Relaxed structures: Fm-3m Na2S(111) on F-43m GaAs(111)B

3 cells of Na2S(111) on 4 of GaAs(111)B, with [11-2] along [10-1]; the film is strained by +0.7% and +0.7% in the plane and −0.4% along its normal. The learned potential PET-MAD placed the film on the substrate, for up to three pairs of terminations. DFT then relaxed up to 6 Å on each side of the interface, with the rest of the substrate held and the rest of the film rigid, and the same atoms of each slab alone.

The interface (28 As, 28 Ga, 30 Na and 15 S atoms), relaxed in r2SCAN+rVV10:
101
Lattice="7.9899 0 0 -3.9949 6.9194 0 0 0 53.76" pbc="T T F"
Ga 3.992 2.481 7.219
Ga -2.154 5.673 7.22
Ga 2.153 5.671 7.215
As -0.003 0.291 7.303
As -1.746 3.308 7.302
As 1.741 3.31 7.3
As 0 6.915 7.363
Ga 0.002 0.004 9.785
Ga -1.991 3.454 9.785
Ga 1.993 3.455 9.782
Ga 0.003 6.918 9.859
As 1.993 1.155 10.649
As 6.001 1.155 10.65
As 0.002 4.604 10.649
As 3.996 4.611 10.639
Ga 1.998 1.153 13.086
Ga 5.992 1.153 13.086
Ga 0 4.613 13.086
Ga 3.995 4.613 13.086
As 0 2.307 13.901
As 3.995 2.307 13.901
As -1.998 5.766 13.901
As 1.998 5.766 13.901
Ga 0 2.307 16.348
Ga 3.995 2.307 16.348
Ga -1.998 5.766 16.348
Ga 1.998 5.766 16.348
As 0 0 17.163
As 3.995 0 17.163
As -1.997 3.46 17.163
As 1.997 3.46 17.163
Ga 0 0 19.61
Ga 3.995 0 19.61
Ga -1.997 3.46 19.61
Ga 1.997 3.46 19.61
As 1.998 1.153 20.425
As 5.992 1.153 20.425
As 0 4.613 20.425
As 3.995 4.613 20.425
Ga 1.998 1.153 22.871
Ga 5.992 1.153 22.871
Ga 0 4.613 22.871
Ga 3.995 4.613 22.871
As -0.001 2.302 23.625
As -2.002 5.769 23.624
As 2.002 5.768 23.629
As 3.992 2.307 23.852
Ga 0.008 2.196 26.033
Ga -2.095 5.796 26.034
Ga 2.077 5.839 26.037
Ga 3.97 2.31 26.454
As -1.865 3.517 26.997
As 1.835 3.563 27.012
As -0.016 6.759 27.003
As -3.99 6.916 27.1
Ga -0.034 4.616 28.486
Na 5.652 0.464 29.489
Na 1.534 1.771 29.503
Na 4.734 4.65 29.502
S -0.03 4.588 30.703
S 3.969 2.287 30.807
S 3.97 6.898 30.95
Na 6.616 2.28 31.733
Na 2.644 4.581 31.726
Na -1.348 6.911 31.725
Na 3.965 2.281 33.593
Na -0.029 4.587 33.694
Na 3.968 6.892 33.656
S 6.633 2.304 34.543
S 2.612 4.577 34.542
S -1.34 6.879 34.542
Na 1.303 2.28 35.478
Na 5.298 4.587 35.478
Na 1.303 6.893 35.478
Na 6.63 2.28 37.344
Na 2.635 4.586 37.344
Na -1.36 6.893 37.344
S 1.304 2.28 38.274
S 5.299 4.587 38.274
S 1.304 6.893 38.274
Na 3.967 2.28 39.203
Na -0.028 4.587 39.203
Na 3.967 6.893 39.203
Na 1.303 2.28 41.069
Na 5.298 4.586 41.069
Na 1.303 6.893 41.069
S 3.967 2.28 41.998
S -0.028 4.587 41.998
S 3.967 6.893 41.998
Na 6.623 2.277 42.922
Na 2.628 4.583 42.922
Na -1.367 6.89 42.922
Na 3.976 2.285 44.774
Na -0.019 4.592 44.774
Na 3.976 6.898 44.774
S 6.636 2.281 45.743
S 2.641 4.588 45.743
S -1.354 6.894 45.743
Na 1.307 2.28 46.583
Na 5.302 4.586 46.583
Na 1.307 6.893 46.583

The strained slab of Fm-3m Na2S(111) alone (30 Na and 15 S atoms), relaxed in r2SCAN+rVV10:
45
Lattice="7.9899 0 0 -3.9949 6.9194 0 0 0 30.24" pbc="T T F"
Na 1.306 2.269 6.824
Na 5.302 4.575 6.83
Na 1.309 6.88 6.829
S 3.972 2.267 7.656
S -0.02 4.573 7.661
S 3.974 6.882 7.661
Na 6.635 2.267 8.622
Na 2.641 4.569 8.622
Na -1.352 6.88 8.62
Na 3.964 2.262 10.474
Na -0.024 4.576 10.469
Na 3.968 6.881 10.469
S 6.632 2.271 11.397
S 2.638 4.575 11.397
S -1.356 6.883 11.397
Na 1.305 2.274 12.311
Na 5.3 4.58 12.311
Na 1.305 6.887 12.311
Na 6.631 2.274 14.176
Na 2.636 4.58 14.176
Na -1.359 6.887 14.176
S 1.305 2.274 15.106
S 5.3 4.581 15.106
S 1.305 6.887 15.106
Na 3.968 2.274 16.035
Na -0.027 4.58 16.035
Na 3.968 6.887 16.035
Na 1.305 2.274 17.901
Na 5.3 4.58 17.901
Na 1.305 6.887 17.901
S 3.968 2.274 18.831
S -0.027 4.581 18.831
S 3.968 6.887 18.831
Na 6.625 2.271 19.754
Na 2.63 4.577 19.754
Na -1.365 6.884 19.754
Na 3.977 2.279 21.607
Na -0.018 4.586 21.607
Na 3.977 6.892 21.607
S 6.637 2.275 22.576
S 2.642 4.582 22.576
S -1.353 6.888 22.576
Na 1.309 2.274 23.416
Na 5.304 4.58 23.416
Na 1.309 6.887 23.416

The interface (28 As, 28 Ga, 30 Na and 15 S atoms), relaxed in r2SCAN+rVV10:
101
Lattice="7.9899 0 0 -3.9949 6.9194 0 0 0 56" pbc="T T F"
As -2.003 5.761 7.075
Ga -2.003 3.704 8.633
Ga -3.782 6.794 8.641
Ga -0.223 6.79 8.643
As 5.984 1.148 9.162
Ga 1.994 3.463 9.517
As 1.994 1.129 9.781
As -0.03 4.619 9.782
As 4.017 4.624 9.785
Ga 5.992 1.155 11.879
Ga 1.997 1.166 12.203
Ga 0.011 4.606 12.203
Ga 3.985 4.607 12.206
As 0 2.307 12.937
As 3.995 2.307 12.937
As -1.998 5.766 12.937
As 1.998 5.766 12.937
Ga 0 2.307 15.383
Ga 3.995 2.307 15.383
Ga -1.998 5.766 15.383
Ga 1.998 5.766 15.383
As 0 0 16.199
As 3.995 0 16.199
As -1.997 3.46 16.199
As 1.997 3.46 16.199
Ga 0 0 18.645
Ga 3.995 0 18.645
Ga -1.997 3.46 18.645
Ga 1.997 3.46 18.645
As 1.998 1.153 19.461
As 5.992 1.153 19.461
As 0 4.613 19.461
As 3.995 4.613 19.461
Ga 1.998 1.153 21.907
Ga 5.992 1.153 21.907
Ga 0 4.613 21.907
Ga 3.995 4.613 21.907
As 0 2.307 22.723
As 3.995 2.307 22.723
As -1.998 5.766 22.723
As 1.998 5.766 22.723
Ga -0.003 2.295 25.174
Ga 3.988 2.312 25.188
Ga -2.011 5.781 25.171
Ga 2.013 5.785 25.172
As 0.004 0.006 25.961
As -1.978 3.481 25.998
As 1.967 3.486 26.001
As 0.002 6.897 26.006
Ga 0.007 0.007 28.388
Ga 4.016 0.53 28.393
Ga 2.454 3.191 28.38
Ga 5.54 3.247 28.387
As 6.094 1.158 29.444
As 1.941 1.107 29.464
As 3.96 4.71 29.477
Na 5.572 0.143 32.243
Na 1.625 2.443 32.211
Na -2.425 4.72 32.194
S 0.261 0.128 33.136
S 0.255 4.739 33.094
S 4.256 2.436 33.189
Na 2.922 0.122 34.057
Na -1.062 2.445 34.056
Na 2.924 4.743 34.059
Na 0.27 0.138 35.946
Na 0.27 4.75 35.922
Na 4.268 2.443 35.96
S 2.934 0.133 36.878
S -1.054 2.446 36.879
S 2.932 4.755 36.878
Na 5.599 0.139 37.806
Na 1.604 2.445 37.806
Na -2.391 4.752 37.806
Na 2.936 0.139 39.672
Na -1.059 2.445 39.672
Na 2.936 4.752 39.672
S 5.599 0.139 40.601
S 1.605 2.445 40.601
S -2.39 4.752 40.601
Na 0.273 0.139 41.531
Na 4.268 2.445 41.531
Na 0.273 4.752 41.531
Na 5.599 0.139 43.396
Na 1.604 2.445 43.396
Na -2.391 4.752 43.396
S 0.273 0.139 44.326
S 4.268 2.445 44.326
S 0.273 4.752 44.326
Na 2.929 0.135 45.249
Na -1.066 2.442 45.249
Na 2.929 4.748 45.249
Na 0.282 0.144 47.102
Na 4.277 2.45 47.102
Na 0.282 4.757 47.102
S 2.942 0.14 48.071
S -1.053 2.446 48.071
S 2.942 4.753 48.071
Na 5.603 0.139 48.911
Na 1.608 2.445 48.911
Na -2.387 4.751 48.911
